Relaxed structures from a DFT study of the reaction Si-H* + BCl3 → Si-BCl2* + HCl (ligand exchange on a hydrogen-ended surface) on Si(100)-(2×1), with one H on each dimer atom

They can include metastable forms and reference structures, such as a clean host or a free molecule. Learned potentials proposed many of the starting structures, and made any amorphous part.

A slab (H24Si56), relaxed in r2SCAN+rVV10 with the first 32 atoms held:
80
Lattice="10.8715 0 0 0 10.8715 0 0 0 25" pbc="T T F"
H 0.806 0.806 6.005
H 6.239 0.804 6
H 1.912 1.912 6.005
H 7.35 1.914 6
H 3.524 3.524 6.005
H 8.957 3.522 6
H 4.63 4.63 6.005
H 10.068 4.632 6
H 0.804 6.239 6
H 6.242 6.242 6.005
H 7.348 7.348 6.005
H 1.914 7.35 6
H 3.522 8.957 6
H 8.959 8.959 6.005
H 4.632 10.068 6
H 10.066 10.066 6.005
Si 0 0 6.928
Si 5.436 0 6.928
Si 2.718 2.718 6.928
Si 8.154 2.718 6.928
Si 0 5.436 6.928
Si 5.436 5.436 6.928
Si 2.718 8.154 6.928
Si 8.154 8.154 6.928
Si 4.077 1.359 8.287
Si 9.513 1.359 8.287
Si 1.359 4.077 8.287
Si 6.795 4.077 8.287
Si 4.077 6.795 8.287
Si 9.513 6.795 8.287
Si 1.359 9.513 8.287
Si 6.795 9.513 8.287
Si 8.13 0.023 9.643
Si 5.459 2.695 9.643
Si 10.848 2.741 9.643
Si 8.177 5.413 9.643
Si 2.694 5.459 9.643
Si 0.023 8.13 9.643
Si 5.412 8.177 9.643
Si 2.741 10.848 9.643
Si 1.359 1.359 10.917
Si 4.077 4.077 10.917
Si 6.795 6.794 10.917
Si 9.512 9.513 10.917
Si 6.795 1.359 11.084
Si 9.512 4.077 11.084
Si 1.359 6.795 11.084
Si 4.077 9.513 11.084
Si 0 0 12.232
Si 2.718 2.718 12.232
Si 5.436 5.436 12.232
Si 8.154 8.153 12.232
Si 5.436 0 12.485
Si 8.154 2.718 12.485
Si 0 5.436 12.485
Si 2.718 8.153 12.485
Si 9.59 1.282 13.724
Si 4 1.436 13.725
Si 1.436 4 13.725
Si 6.717 4.154 13.725
Si 4.154 6.717 13.725
Si 9.435 6.872 13.725
Si 6.872 9.435 13.725
Si 1.281 9.589 13.725
Si 2.21 0.507 14.944
Si 0.507 2.21 14.944
Si 4.928 3.225 14.944
Si 3.225 4.928 14.944
Si 7.646 5.943 14.943
Si 5.943 7.646 14.943
Si 10.363 8.661 14.944
Si 8.661 10.364 14.943
H 2.588 0.13 16.338
H 0.129 2.588 16.338
H 5.306 2.847 16.338
H 2.848 5.306 16.338
H 8.023 5.565 16.338
H 5.565 8.024 16.337
H 10.741 8.284 16.338
H 8.282 10.743 16.337

A slab (BCl3H24Si56), relaxed in r2SCAN+rVV10 with the first 32 atoms held:
84
Lattice="10.8715 0 0 0 10.8715 0 0 0 25" pbc="T T F"
H 0.806 0.806 6.005
H 6.239 0.804 6
H 1.912 1.912 6.005
H 7.35 1.914 6
H 3.524 3.524 6.005
H 8.957 3.522 6
H 4.63 4.63 6.005
H 10.068 4.632 6
H 0.804 6.239 6
H 6.242 6.242 6.005
H 7.348 7.348 6.005
H 1.914 7.35 6
H 3.522 8.957 6
H 8.959 8.959 6.005
H 4.632 10.068 6
H 10.066 10.066 6.005
Si 0 0 6.928
Si 5.436 0 6.928
Si 2.718 2.718 6.928
Si 8.154 2.718 6.928
Si 0 5.436 6.928
Si 5.436 5.436 6.928
Si 2.718 8.154 6.928
Si 8.154 8.154 6.928
Si 4.077 1.359 8.287
Si 9.513 1.359 8.287
Si 1.359 4.077 8.287
Si 6.795 4.077 8.287
Si 4.077 6.795 8.287
Si 9.513 6.795 8.287
Si 1.359 9.513 8.287
Si 6.795 9.513 8.287
Si 8.129 0.023 9.644
Si 5.459 2.694 9.644
Si 10.849 2.741 9.643
Si 8.177 5.413 9.642
Si 2.695 5.458 9.644
Si 0.023 8.131 9.644
Si 5.413 8.178 9.643
Si 2.742 10.849 9.642
Si 1.362 1.36 10.916
Si 4.077 4.075 10.92
Si 6.795 6.796 10.915
Si 9.511 9.512 10.918
Si 6.793 1.357 11.086
Si 9.511 4.076 11.082
Si 1.36 6.795 11.083
Si 4.079 9.516 11.084
Si 0.002 0.001 12.227
Si 2.72 2.714 12.238
Si 5.437 5.437 12.23
Si 8.151 8.154 12.235
Si 5.435 0.002 12.494
Si 8.151 2.718 12.483
Si -0.001 5.434 12.481
Si 2.722 8.156 12.481
Si 9.592 1.286 13.718
Si 4.001 1.438 13.741
Si 1.433 4 13.723
Si 6.716 4.155 13.724
Si 4.156 6.721 13.72
Si 9.436 6.866 13.721
Si 6.867 9.432 13.733
Si 1.286 9.59 13.718
Si 2.203 0.507 14.946
Si 0.503 2.213 14.945
Si 4.922 3.241 14.946
Si 3.218 4.938 14.937
Si 7.65 5.938 14.945
Si 10.375 8.652 14.934
Si 8.678 10.354 14.921
Si 5.944 7.638 14.95
H 2.557 0.12 16.344
H 0.12 2.588 16.338
H 5.294 2.899 16.346
H 2.842 5.318 16.331
H 8.029 5.558 16.338
H 5.564 7.999 16.347
H 10.746 8.285 16.333
H 8.336 10.727 16.324
Cl 5.431 0.085 17.527
B 6.933 0.434 18.34
Cl 7.595 2.044 18.297
Cl 7.741 10.052 19.238

A slab (BCl3H24Si56), relaxed in r2SCAN+rVV10 with the first 32 atoms held:
84
Lattice="10.8715 0 0 0 10.8715 0 0 0 25" pbc="T T F"
H 0.806 0.806 6.005
H 6.239 0.804 6
H 1.912 1.912 6.005
H 7.35 1.914 6
H 3.524 3.524 6.005
H 8.957 3.522 6
H 4.63 4.63 6.005
H 10.068 4.632 6
H 0.804 6.239 6
H 6.242 6.242 6.005
H 7.348 7.348 6.005
H 1.914 7.35 6
H 3.522 8.957 6
H 8.959 8.959 6.005
H 4.632 10.068 6
H 10.066 10.066 6.005
Si 0 0 6.928
Si 5.436 0 6.928
Si 2.718 2.718 6.928
Si 8.154 2.718 6.928
Si 0 5.436 6.928
Si 5.436 5.436 6.928
Si 2.718 8.154 6.928
Si 8.154 8.154 6.928
Si 4.077 1.359 8.287
Si 9.513 1.359 8.287
Si 1.359 4.077 8.287
Si 6.795 4.077 8.287
Si 4.077 6.795 8.287
Si 9.513 6.795 8.287
Si 1.359 9.513 8.287
Si 6.795 9.513 8.287
Si 8.13 0.023 9.644
Si 5.459 2.693 9.643
Si 10.849 2.742 9.644
Si 8.176 5.415 9.643
Si 2.695 5.458 9.644
Si 0.022 8.13 9.644
Si 5.413 8.178 9.644
Si 2.743 10.848 9.642
Si 1.363 1.359 10.915
Si 4.076 4.074 10.917
Si 6.795 6.796 10.918
Si 9.51 9.511 10.919
Si 6.793 1.357 11.085
Si 9.513 4.079 11.082
Si 1.358 6.795 11.084
Si 4.078 9.514 11.085
Si 2.719 2.717 12.237
Si 5.437 5.432 12.228
Si 8.149 8.156 12.24
Si 0.006 10.87 12.225
Si 5.434 0.001 12.491
Si 8.152 2.721 12.48
Si 10.87 5.437 12.486
Si 2.718 8.154 12.482
Si 9.595 1.287 13.708
Si 4.001 1.437 13.735
Si 1.435 4.001 13.726
Si 6.718 4.154 13.724
Si 4.153 6.715 13.715
Si 9.434 6.871 13.73
Si 6.863 9.435 13.738
Si 1.283 9.589 13.724
Si 2.206 0.508 14.947
Si 0.503 2.211 14.943
Si 4.929 3.231 14.949
Si 3.225 4.932 14.941
Si 7.644 5.941 14.948
Si 5.935 7.636 14.947
Si 10.366 8.662 14.945
Si 8.671 10.37 14.922
H 2.568 0.128 16.344
H 0.117 2.586 16.336
H 5.309 2.868 16.345
H 2.849 5.316 16.334
H 8.02 5.562 16.343
H 5.53 7.986 16.336
H 10.736 8.297 16.345
H 8.326 10.791 16.31
Cl 5.455 10.775 17.654
B 6.977 10.455 18.442
Cl 7.562 8.821 18.58
Cl 7.882 0.895 19.141

A slab (BCl3H24Si56), relaxed in r2SCAN+rVV10 with the first 32 atoms held:
84
Lattice="10.8715 0 0 0 10.8715 0 0 0 25" pbc="T T F"
H 0.806 0.806 6.006
H 6.239 0.804 6
H 1.912 1.912 6.006
H 7.35 1.914 6
H 3.524 3.524 6.006
H 8.957 3.522 6
H 4.63 4.63 6.006
H 10.068 4.632 6
H 0.804 6.239 6
H 6.242 6.242 6.006
H 7.348 7.348 6.006
H 1.914 7.35 6
H 3.522 8.957 6
H 8.959 8.959 6.006
H 4.632 10.068 6
H 10.066 10.066 6.006
Si 0 0 6.928
Si 5.436 0 6.928
Si 2.718 2.718 6.928
Si 8.154 2.718 6.928
Si 0 5.436 6.928
Si 5.436 5.436 6.928
Si 2.718 8.154 6.928
Si 8.154 8.154 6.928
Si 4.077 1.359 8.287
Si 9.513 1.359 8.287
Si 1.359 4.077 8.287
Si 6.795 4.077 8.287
Si 4.077 6.795 8.287
Si 9.513 6.795 8.287
Si 1.359 9.513 8.287
Si 6.795 9.513 8.287
Si 8.131 0.025 9.644
Si 5.461 2.695 9.643
Si 10.847 2.741 9.644
Si 8.177 5.411 9.643
Si 2.696 5.459 9.644
Si 0.024 8.132 9.644
Si 5.413 8.176 9.644
Si 2.74 10.849 9.643
Si 1.357 1.359 10.918
Si 4.08 4.077 10.917
Si 6.794 6.79 10.916
Si 9.514 9.516 10.918
Si 6.797 1.362 11.086
Si 9.51 4.076 11.086
Si 1.359 6.795 11.083
Si 4.075 9.513 11.082
Si 10.87 0.004 12.239
Si 2.72 2.718 12.228
Si 5.438 5.433 12.238
Si 8.155 8.15 12.225
Si 5.434 0.003 12.479
Si 8.153 2.72 12.495
Si -0.001 5.435 12.483
Si 2.717 8.154 12.484
Si 9.592 1.29 13.74
Si 4 1.437 13.721
Si 1.437 3.999 13.717
Si 6.717 4.153 13.741
Si 4.152 6.719 13.725
Si 9.436 6.872 13.721
Si 6.868 9.433 13.709
Si 1.284 9.59 13.726
Si 2.217 0.505 14.943
Si 0.522 2.213 14.948
Si 4.918 3.225 14.949
Si 3.22 4.93 14.941
Si 7.644 5.955 14.944
Si 5.94 7.654 14.94
Si 10.366 8.658 14.942
Si 8.659 10.353 14.924
H 2.597 0.129 16.337
H 0.178 2.605 16.343
H 5.271 2.84 16.346
H 2.837 5.308 16.334
H 8.026 5.606 16.344
H 5.567 8.039 16.333
H 10.733 8.285 16.341
H 8.248 10.696 16.316
Cl 8.21 2.833 17.458
B 8.365 1.36 18.377
Cl 9.945 0.723 18.737
Cl 6.939 0.559 18.971

A slab (BCl2H23Si56), relaxed in r2SCAN+rVV10 with the first 32 atoms held:
82
Lattice="10.8715 0 0 0 10.8715 0 0 0 25" pbc="T T F"
H 0.806 0.806 6.005
H 6.239 0.804 6
H 1.912 1.912 6.005
H 7.35 1.914 6
H 3.524 3.524 6.005
H 8.957 3.522 6
H 4.63 4.63 6.005
H 10.068 4.632 6
H 0.804 6.239 6
H 6.242 6.242 6.005
H 7.348 7.348 6.005
H 1.914 7.35 6
H 3.522 8.957 6
H 8.959 8.959 6.005
H 4.632 10.068 6
H 10.066 10.066 6.005
Si 0 0 6.928
Si 5.436 0 6.928
Si 2.718 2.718 6.928
Si 8.154 2.718 6.928
Si 0 5.436 6.928
Si 5.436 5.436 6.928
Si 2.718 8.154 6.928
Si 8.154 8.154 6.928
Si 4.077 1.359 8.287
Si 9.513 1.359 8.287
Si 1.359 4.077 8.287
Si 6.795 4.077 8.287
Si 4.077 6.795 8.287
Si 9.513 6.795 8.287
Si 1.359 9.513 8.287
Si 6.795 9.513 8.287
Si 8.13 0.024 9.645
Si 5.459 2.695 9.643
Si 10.848 2.741 9.644
Si 8.177 5.41 9.642
Si 2.695 5.459 9.644
Si 0.023 8.131 9.643
Si 5.413 8.178 9.643
Si 2.741 10.848 9.642
Si 1.361 1.36 10.917
Si 4.077 4.076 10.918
Si 6.795 6.792 10.913
Si 9.513 9.513 10.919
Si 6.794 1.359 11.086
Si 9.511 4.074 11.086
Si 1.358 6.796 11.084
Si 4.078 9.516 11.082
Si 2.721 2.716 12.235
Si 5.436 5.436 12.231
Si 8.151 8.151 12.228
Si 0.005 10.87 12.233
Si 5.432 0.004 12.487
Si 8.151 2.716 12.492
Si 10.869 5.435 12.481
Si 2.721 8.157 12.481
Si 9.596 1.281 13.729
Si 4.002 1.44 13.737
Si 1.432 3.999 13.718
Si 6.716 4.157 13.729
Si 4.153 6.721 13.72
Si 9.435 6.872 13.721
Si 6.864 9.432 13.715
Si 1.292 9.595 13.726
Si 4.92 3.241 14.948
Si 3.215 4.938 14.936
Si 7.646 5.948 14.945
Si 5.94 7.648 14.943
Si 10.377 8.656 14.935
Si 8.657 10.341 14.937
Si 2.212 0.511 14.956
Si 0.51 2.216 14.952
H 2.588 0.129 16.349
H 0.137 2.619 16.338
H 2.835 5.318 16.329
H 8.025 5.57 16.34
H 5.56 8.022 16.337
H 10.742 8.283 16.334
H 5.285 2.895 16.351
B 8.19 0.03 16.803
Cl 6.522 0.279 17.275
Cl 9.449 0.304 17.987

A slab (BCl2H23Si56), relaxed in r2SCAN+rVV10 with the first 32 atoms held:
82
Lattice="10.8715 0 0 0 10.8715 0 0 0 25" pbc="T T F"
H 0.806 0.806 6.005
H 6.239 0.804 6
H 1.912 1.912 6.005
H 7.35 1.914 6
H 3.524 3.524 6.005
H 8.957 3.522 6
H 4.63 4.63 6.005
H 10.068 4.632 6
H 0.804 6.239 6
H 6.242 6.242 6.005
H 7.348 7.348 6.005
H 1.914 7.35 6
H 3.522 8.957 6
H 8.959 8.959 6.005
H 4.632 10.068 6
H 10.066 10.066 6.005
Si 0 0 6.928
Si 5.436 0 6.928
Si 2.718 2.718 6.928
Si 8.154 2.718 6.928
Si 0 5.436 6.928
Si 5.436 5.436 6.928
Si 2.718 8.154 6.928
Si 8.154 8.154 6.928
Si 4.077 1.359 8.287
Si 9.513 1.359 8.287
Si 1.359 4.077 8.287
Si 6.795 4.077 8.287
Si 4.077 6.795 8.287
Si 9.513 6.795 8.287
Si 1.359 9.513 8.287
Si 6.795 9.513 8.287
Si 8.13 0.024 9.645
Si 5.459 2.695 9.643
Si 10.848 2.741 9.644
Si 8.177 5.41 9.642
Si 2.695 5.459 9.644
Si 0.023 8.131 9.643
Si 5.412 8.178 9.643
Si 2.741 10.848 9.642
Si 1.361 1.36 10.917
Si 4.077 4.076 10.918
Si 6.794 6.792 10.913
Si 9.512 9.513 10.919
Si 6.794 1.359 11.086
Si 9.511 4.074 11.086
Si 1.358 6.796 11.084
Si 4.077 9.516 11.082
Si 0.005 -0.001 12.233
Si 2.721 2.716 12.235
Si 5.436 5.436 12.231
Si 8.151 8.151 12.228
Si 5.431 0.004 12.487
Si 8.15 2.716 12.492
Si 10.869 5.436 12.482
Si 2.72 8.157 12.481
Si 9.596 1.281 13.729
Si 4.002 1.44 13.737
Si 1.432 3.999 13.717
Si 6.716 4.158 13.729
Si 4.153 6.721 13.72
Si 9.434 6.872 13.722
Si 6.864 9.432 13.715
Si 1.292 9.596 13.726
Si 4.92 3.242 14.948
Si 3.215 4.937 14.936
Si 7.646 5.947 14.946
Si 5.939 7.647 14.944
Si 10.377 8.656 14.936
Si 8.656 10.342 14.937
Si 2.212 0.511 14.956
Si 0.509 2.216 14.951
H 2.588 0.129 16.349
H 0.137 2.62 16.338
H 2.835 5.317 16.329
H 8.024 5.57 16.34
H 5.559 8.021 16.337
H 10.742 8.283 16.334
H 5.285 2.895 16.351
B 8.187 0.03 16.802
Cl 6.519 0.272 17.277
Cl 9.446 0.314 17.985

A slab (BCl2H23Si56), relaxed in r2SCAN+rVV10 with the first 32 atoms held:
82
Lattice="10.8715 0 0 0 10.8715 0 0 0 25" pbc="T T F"
H 0.806 0.806 6.005
H 6.239 0.804 6
H 1.912 1.912 6.005
H 7.35 1.914 6
H 3.524 3.524 6.005
H 8.957 3.522 6
H 4.63 4.63 6.005
H 10.068 4.632 6
H 0.804 6.239 6
H 6.242 6.242 6.005
H 7.348 7.348 6.005
H 1.914 7.35 6
H 3.522 8.957 6
H 8.959 8.959 6.005
H 4.632 10.068 6
H 10.066 10.066 6.005
Si 0 0 6.928
Si 5.436 0 6.928
Si 2.718 2.718 6.928
Si 8.154 2.718 6.928
Si 0 5.436 6.928
Si 5.436 5.436 6.928
Si 2.718 8.154 6.928
Si 8.154 8.154 6.928
Si 4.077 1.359 8.287
Si 9.513 1.359 8.287
Si 1.359 4.077 8.287
Si 6.795 4.077 8.287
Si 4.077 6.795 8.287
Si 9.513 6.795 8.287
Si 1.359 9.513 8.287
Si 6.795 9.513 8.287
Si 8.13 0.023 9.645
Si 5.459 2.694 9.644
Si 10.848 2.741 9.643
Si 8.177 5.413 9.642
Si 2.695 5.459 9.644
Si 0.022 8.131 9.644
Si 5.413 8.177 9.644
Si 2.744 10.848 9.642
Si 1.361 1.359 10.913
Si 4.078 4.076 10.917
Si 6.793 6.792 10.917
Si 9.512 9.513 10.919
Si 6.794 1.36 11.086
Si 9.509 4.076 11.082
Si 1.357 6.795 11.084
Si 4.079 9.514 11.086
Si 0.003 0.003 12.228
Si 2.718 2.717 12.231
Si 5.438 5.432 12.234
Si 8.154 8.149 12.234
Si 5.437 0.003 12.492
Si 8.149 2.722 12.487
Si 10.868 5.433 12.482
Si 2.717 8.156 12.482
Si 9.593 1.289 13.714
Si 3.996 1.437 13.729
Si 1.433 4.001 13.72
Si 6.713 4.152 13.737
Si 4.154 6.721 13.717
Si 9.429 6.862 13.726
Si 6.872 9.429 13.729
Si 1.281 9.591 13.723
Si 2.206 0.508 14.945
Si 0.506 2.214 14.943
Si 4.913 3.233 14.948
Si 3.216 4.938 14.936
Si 10.367 8.649 14.937
Si 8.682 10.371 14.937
Si 7.642 5.942 14.956
Si 5.936 7.644 14.951
H 2.583 0.129 16.34
H 0.134 2.595 16.337
H 2.836 5.318 16.329
H 8.024 5.566 16.349
H 5.531 8.015 16.338
H 10.74 8.284 16.336
H 5.26 2.867 16.351
B 8.119 10.848 16.799
Cl 7.898 1.649 17.269
Cl 7.811 9.596 17.983
